Relaxed structures: amorphous Co72Fe15Hf7B6

A learned potential made each cell by melting and quenching, and DFT then relaxed it at 0 K.

A cell of the glass, with its volume free (6 B, 72 Co, 15 Fe and 7 Hf atoms), relaxed in r2SCAN:
100
Lattice="10.4644 0 0 0 10.4644 0 0 0 10.4644" pbc="T T T"
Co 1.277 8.328 0.178
Co 0.517 6.071 0.371
Co 2.975 6.354 0.407
Co 7.674 8.773 0.699
Co 5.091 9.876 0.751
Co 7.12 0.817 0.99
Co 3.371 4.101 1.218
Co 2.53 9.834 1.156
Co 1.24 1.374 1.264
Co 0.945 3.894 1.311
Co 9.326 2.343 1.382
Fe 8.933 4.712 1.435
Fe 10.314 9.931 1.368
Hf 6.359 3.417 1.454
Co 7.203 6.327 1.593
Co 9.537 7.503 1.618
Hf 3.964 1.547 1.749
Co 3.794 7.911 1.692
Fe 4.971 5.953 2.317
B 0.14 5.845 2.418
Co 1.415 7.847 2.476
Fe 5.995 8.489 2.529
Co 8.317 10.067 2.626
Co 2.183 5.538 2.675
B 8.078 7.833 2.986
Co 5.996 0.385 3.122
Co 2.073 2.863 3.148
Fe 1.84 0.227 3.242
Co 7.866 1.889 3.163
Co 3.818 9.607 3.153
Co 10.291 1.528 3.319
Fe 4.111 4.012 3.52
Co 10.398 3.99 3.521
Co 8.806 5.774 3.548
Co 6.671 4.568 3.789
Co 10.063 8.853 3.796
Co 3.468 7.129 3.965
Co 6.577 6.878 4.094
Co 3.773 1.265 4.344
Co 5.755 2.495 4.308
Co 0.668 6.492 4.412
Co 7.525 9.122 4.559
B 0.606 10.356 4.704
Fe 1.876 8.592 4.841
Co 2.032 4.628 4.897
Co 9.142 0.38 4.954
Co 8.984 7.277 5.223
Hf 4.992 9.229 5.323
Co 6.934 0.808 5.42
Hf 8.451 3.032 5.401
Hf 1.015 2.122 5.544
Co 3.597 3.154 5.697
Hf 4.73 5.909 5.808
Co 7.545 5.444 5.878
Co 2.633 0.101 6.008
Co 10.159 4.954 6.05
Co 6.815 7.618 6.362
Co 6.071 3.727 6.453
Co 0.338 9.768 6.52
Co 5.075 1.536 6.663
Co 0.414 7.503 6.732
Co 8.602 9.061 6.718
Co 2.161 5.853 6.804
Co 3.037 8.04 6.85
Co 9.07 0.764 7.303
Co 6.495 10.088 7.427
Fe 1.587 3.709 7.489
Co 8.681 6.709 7.496
Co 7.234 1.995 7.678
Co 3.082 1.906 7.769
Co 4.044 4.168 7.788
Fe 9.854 2.839 7.871
Fe 5.162 7.998 7.853
Fe 4.102 10.175 7.884
Co 0.964 1.005 8.059
Co 8.167 4.416 8.052
Co 6.358 5.915 8.271
Fe 0.03 5.585 8.375
Co 1.832 9.385 8.364
Co 3.886 6.279 8.632
Co 1.761 7.097 8.805
Co 7.32 8.17 8.776
Co 5.983 3.556 8.889
Hf 9.829 8.725 9.139
Co 7.757 0.062 9.326
B 5.771 9.45 9.343
Fe 5.569 1.205 9.512
Co 2.155 4.706 9.484
Co 3.654 8.556 9.697
Co 3.073 0.641 9.815
Fe 1.419 2.516 9.798
Co 3.915 2.965 9.817
Co 9.767 1.121 9.897
Co 7.917 2.635 9.864
Co 9.891 3.939 9.915
Co 8.569 6.312 9.937
B 1.102 0.046 10.048
B 7.273 4.801 10.106
Co 5.159 5.187 10.393
Fe 5.657 7.448 10.462

A cell of the glass, with its volume free (6 B, 72 Co, 15 Fe and 7 Hf atoms), relaxed in r2SCAN:
100
Lattice="10.4544 0 0 0 10.4544 0 0 0 10.4544" pbc="T T T"
Co 7.949 4.172 0.18
Co 8.975 2.091 0.273
Co 0.962 1.994 0.479
Co 7.674 0.197 0.619
Fe 6.306 8.61 0.563
Co 10.162 10.068 0.703
Co 5.36 0.542 0.792
B 8.062 7.458 0.75
Fe 10.368 7.578 0.979
Hf 10.323 4.581 1.297
Co 4.428 6.987 1.376
Co 3.152 0.338 1.488
Co 2.344 3.783 1.532
Co 2.03 6.2 1.469
Co 1.957 8.68 1.622
Co 6.767 2.132 1.829
Fe 4.541 2.886 1.756
Co 6.188 4.827 1.83
Co 8.513 6.105 2.063
B 2.449 1.996 2.228
Co 8.496 8.779 2.214
Co 4.5 9.046 2.221
Co 1.089 0.517 2.329
Co 6.534 7.401 2.509
Co 9.121 0.998 2.552
Co 8.283 3.563 2.74
Co 3.932 5.04 2.698
Co 6.693 10.063 2.887
Co 0.56 2.717 2.986
Co 0.063 9.18 3.131
Co 0.359 6.904 3.27
Fe 1.651 4.936 3.493
Co 2.866 7.085 3.517
Hf 4.505 0.93 3.603
Co 5.596 3.596 3.816
Co 2.634 9.466 3.824
Co 2.968 2.993 3.913
B 8.804 6.903 3.9
Fe 7.124 1.8 4.142
Co 9.678 4.888 4.095
Co 7.266 5.441 4.071
Co 5.144 6.343 4.053
Co 4.974 8.684 4.403
Co 8.632 10.232 4.525
Co 9.312 2.522 4.632
Co 7.269 8.156 4.676
B 1.293 8.185 4.751
Hf 0.771 0.657 4.896
Co 1.032 3.499 5.246
Co 9.684 8.219 5.213
Co 6.273 -0.001 5.327
Fe 0.949 6.059 5.594
Hf 3.66 4.834 5.724
Co 4.71 2.226 5.783
Co 3.296 7.608 5.763
B 2.176 9.312 5.825
Co 8.438 6.261 5.98
Co 3.783 10.412 6.024
Co 6.117 6.589 6.192
Hf 6.725 3.73 6.254
Co 8.358 1.319 6.353
Co 2.548 2.12 6.368
Fe 9.497 4.174 6.472
Co 1.01 8.08 6.849
Fe 5.3 8.835 6.87
Co 7.634 9.338 6.865
Co 9.851 10.006 7.042
Co 0.07 2.116 7.053
Co 6.114 1.187 7.326
B 4.409 6.923 7.305
Co 1.617 0.021 7.439
Co 1.542 4.194 7.435
Co 10.385 5.951 7.749
Co 9.179 7.783 7.654
Co 4.025 3.321 8.036
Co 5.381 5.294 8.029
Fe 2.507 6.362 7.958
Co 3.152 8.779 8.025
Co 8.261 2.756 8.238
Fe 7.824 5.16 8.257
Co 3.958 0.725 8.435
Co 6.993 7.482 8.391
Co 1.885 2.025 8.602
Co 8.01 0.504 8.684
Fe 5.986 9.856 9.019
Fe 10.247 0.83 9.081
Fe 10.108 3.732 9.076
Fe 0.537 8.526 9.122
Co 4.813 7.433 9.221
Hf 6.094 2.538 9.642
Co 1.932 3.95 9.747
Co 0.989 5.941 9.753
Co 9.081 6.345 9.817
Co 8.507 8.847 9.784
Co 1.932 10.325 9.898
Co 2.532 7.551 10.105
Hf 4.117 4.991 10.271
Co 3.986 9.307 10.331
Co 3.398 2.095 10.368
Fe 6.611 6.168 10.404

A cell of the glass, with its volume free (6 B, 72 Co, 15 Fe and 7 Hf atoms), relaxed in r2SCAN:
100
Lattice="10.4619 0 0 0 10.4619 0 0 0 10.4619" pbc="T T T"
Co 9.077 0.968 0.094
Co 5.979 1.906 0.138
Co 2.509 9.094 0.12
Co 7.038 10.098 0.111
Co 4.606 10.287 0.117
Co 2.233 3.213 0.166
Co 9.03 5.174 0.188
B 4.487 3.385 0.474
Co 3.008 6.807 0.655
Co 4.965 5.54 0.788
Co 8.66 7.728 0.796
Co 6.835 4.021 1.098
Co 10.388 9.473 1.061
Fe 3.56 1.581 1.398
Hf 5.996 8.056 1.595
Hf 0.775 5.403 1.694
Co 9.196 3.543 1.842
Co 3.248 4.328 1.9
Co 7.58 1.73 1.981
Co 9.956 1.122 2.147
Co 1.216 2.597 2.077
Co 1.628 8.08 2.081
Co 1.841 0.135 2.202
Co 5.672 0.407 2.162
Co 3.782 9.28 2.192
Co 8.2 9.835 2.211
Co 7.954 5.83 2.348
Fe 5.244 2.8 2.636
B 8.019 7.871 2.844
Co 3.804 6.896 2.921
Co 9.994 7.399 2.854
Co 5.624 5.225 3.045
Co 0.004 9.616 3.436
Fe 7.456 3.507 3.555
Co 3.004 2.327 3.708
Co 1.26 4.049 3.914
Co 6.378 7.276 3.934
Co 4.055 0.367 4.023
Co 9.739 2.83 3.964
Co 3.584 4.57 4.038
Co 6.445 9.773 4.043
Co 0.919 1.224 4.091
Co 2.156 8.992 4.143
Co 8.611 0.853 4.235
Co 9.55 5.168 4.15
Fe 1.799 6.389 4.275
B 8.473 6.883 4.298
Co 8.549 8.899 4.55
Co 6.316 1.548 4.677
Co 4.422 8.554 4.701
Fe 7.14 5.367 4.961
Co 5.387 3.589 5.157
Co 10.366 7.416 5.27
B 2.248 1.321 5.461
Hf 4.431 6.179 5.735
Co 2.529 3.606 5.908
Fe 6.588 8.24 5.987
Fe 0.424 2.508 6.118
Co 0.433 4.954 6.142
Hf 0.235 10.084 6.094
Fe 4.127 1.789 6.197
Co 3.067 9.977 6.168
Hf 8.206 2.985 6.271
Co 2.203 7.802 6.304
Fe 5.49 10.362 6.324
Co 7.935 0.072 6.429
Co 8.712 5.873 6.586
Co 8.719 8.202 6.885
Co 6.245 4.73 7.008
Co 4.485 8.229 7.261
Co 2.331 5.587 7.365
Co 2.055 1.276 7.466
Co 5.94 2.31 7.586
Fe 4.085 3.905 7.565
Co 0.366 7.148 7.627
Fe 6.784 7.005 7.985
Co 9.938 1.658 8.169
Fe 9.887 4.211 8.195
Fe 1.681 3.346 8.334
Co 1.471 9.365 8.293
Co 6.479 9.397 8.304
Fe 3.712 10.172 8.419
Co 4.737 6.073 8.49
Co 7.6 1.076 8.553
Co 7.74 4.818 8.609
Co 2.645 7.381 8.801
B 5.596 0.712 8.972
Co 8.993 6.8 9.021
Hf 9.279 9.427 8.989
Co 3.919 2.106 9.253
Co 5.674 4.01 9.379
Co 0.96 5.46 9.46
Co 3.254 4.912 9.708
Fe 4.9 8.073 9.656
Co 8.113 2.946 9.838
B 7.237 8.149 9.786
Hf 1.331 0.896 10.07
Co 10.421 3.189 10.34
Co 6.879 6.217 10.282
Co 0.529 7.564 10.292

A cell of the glass, with its volume free (6 B, 72 Co, 15 Fe and 7 Hf atoms), relaxed in r2SCAN:
100
Lattice="10.4489 0 0 0 10.4489 0 0 0 10.4489" pbc="T T T"
Co 4.372 4.857 0.005
Fe 0.52 9.791 0.332
Fe 5.287 9.24 0.393
Co 8.244 10.052 0.397
Co 1.902 1.25 0.484
Fe 1.539 7.501 0.554
Co 10.3 5.784 0.833
Co 4.21 1.038 0.943
Co 4.13 7.016 0.886
Co 3.117 3.185 1.015
Co 0.704 3.45 1.039
Co 8.456 4.194 1.014
Co 7.099 7.844 0.957
Co 6.454 0.876 1.12
Fe 5.966 3.178 1.317
Co 6.439 5.638 1.405
Co 9.481 8.074 1.394
Co 3.08 9.369 1.404
Co 8.502 2.007 1.69
Co 2.057 5.331 1.73
Co 9.494 10.372 2.424
Co 0.442 1.68 2.459
Co 8.481 6.207 2.469
Co 7.319 9.517 2.563
Co 2.542 0.882 2.715
Fe 1.039 9.096 2.687
Co 2.684 7.367 2.794
Hf 4.454 4.994 2.876
Co 4.945 10.402 2.918
Co 4.393 2.352 2.957
Co 9.978 4.21 2.989
Co 0.382 6.543 3.003
Hf 5.377 7.931 2.996
Co 7.518 3.823 3.062
Co 2.136 3.377 3.22
Fe 6.719 1.497 3.413
Co 9.413 8.313 3.771
Co 8.973 1.807 3.96
Co 6.75 5.735 4.031
Co 3.046 9.507 4.041
Co 2.334 5.474 4.236
B 6.365 10.011 4.466
Co 0.486 0.113 4.584
B 3.794 3.375 4.639
Co 8.384 10.137 4.641
Co 0.45 2.756 4.704
Co 5.957 3.41 4.758
Co 1.198 7.87 4.797
Co 2.536 1.593 4.942
Co 4.705 0.987 5.046
Co 8.951 6.404 4.985
Fe 3.531 7.369 5.02
Co 7.274 8.051 5.079
Co 0.334 5.131 5.165
B 5.546 6.929 5.19
Co 5.022 9.058 5.62
Hf 8.594 3.649 5.681
Co 4.361 5.224 5.705
Co 6.952 1.359 5.776
Co 2.272 3.739 5.93
Fe 6.782 5.489 6.32
Co 9.204 0.786 6.422
Fe 4.618 2.968 6.593
Hf 9.92 8.625 6.641
Hf 2.585 9.768 6.605
Co 0.783 1.758 6.687
B 9.741 5.887 6.817
Fe 7.049 9.602 6.919
Hf 1.953 6.391 6.973
Fe 5.435 7.238 7.213
Co 5.055 0.637 7.349
Fe 0.444 4.117 7.454
Co 2.864 1.753 7.556
Co 6.789 3.029 7.551
Co 8.1 7.081 7.552
B 7.485 1.189 7.753
Co 9.341 2.381 8.117
Co 3.102 4.24 8.099
Co 8.34 4.82 8.059
Co 5.29 4.941 8.087
Co 4.64 8.956 8.41
Fe 0.74 0.283 8.54
Co 10.353 6.286 8.695
Co 8.827 10.413 8.655
Co 1.684 8.4 8.752
Co 3.597 6.732 8.953
Co 7.225 8.531 9.095
Co 6.316 0.247 9.22
Co 1.409 2.692 9.154
Hf 4.75 2.468 9.331
Co 3.212 0.025 9.395
Co 9.656 8.323 9.462
Fe 5.937 6.633 9.613
Co 9.812 4.037 9.666
Co 7.678 2.123 9.843
Co 6.819 4.3 9.752
Fe 1.792 5.148 9.77
B 3.31 8.458 10.007
Co 8.313 6.26 10.089
Co 9.972 1.529 10.377
